Relaxed surfaces of InAl3Sb4 (P-43m)

Miller indices refer to the conventional cell with roughly a = 6.2 Å. A slab's termination, or an adsorbate's site, needn't be the most stable one. Unless it was free, the lattice is the bulk crystal's, which may come from another functional.

A (210) slab (12 Al, 4 In and 16 Sb atoms), relaxed in r2SCAN+rVV10 with the first 14 atoms held:
32
Lattice="6.2447 0 0 0 13.9635 0 0 0 26.9072" pbc="T T F"
Al 3.122 5.585 11.359
Al 0 12.567 11.359
Sb 4.632 0.629 12.034
Sb 1.613 7.657 12.126
In 0 2.793 12.755
Al 3.122 9.774 12.755
Sb 1.613 11.892 13.385
Sb 4.632 4.956 13.477
Al 3.122 0 14.152
Al 0 6.982 14.152
Sb 4.632 9.007 14.827
Sb 1.613 2.072 14.919
Al 3.122 4.189 15.548
In 0 11.171 15.548
Sb 4.239 2.363 7.748
In 6.18 0.617 8.407
Sb 4.318 6.337 9.056
Al 5.649 4.106 9.196
Sb 1.822 12.887 9.311
Al 3.03 1.28 9.959
In 5.757 8.297 10.415
Sb 1.596 3.494 10.566
Sb 4.437 10.723 10.577
Sb 1.336 6.093 16.349
Sb 4.573 13.369 16.293
Al 2.6 8.384 16.405
Al 6.155 1.544 16.962
Sb 4.761 3.719 17.681
Al 2.44 12.574 17.715
Al 3.12 1.738 17.755
Sb 1.37 10.209 17.888
Sb 1.257 0.533 19.087
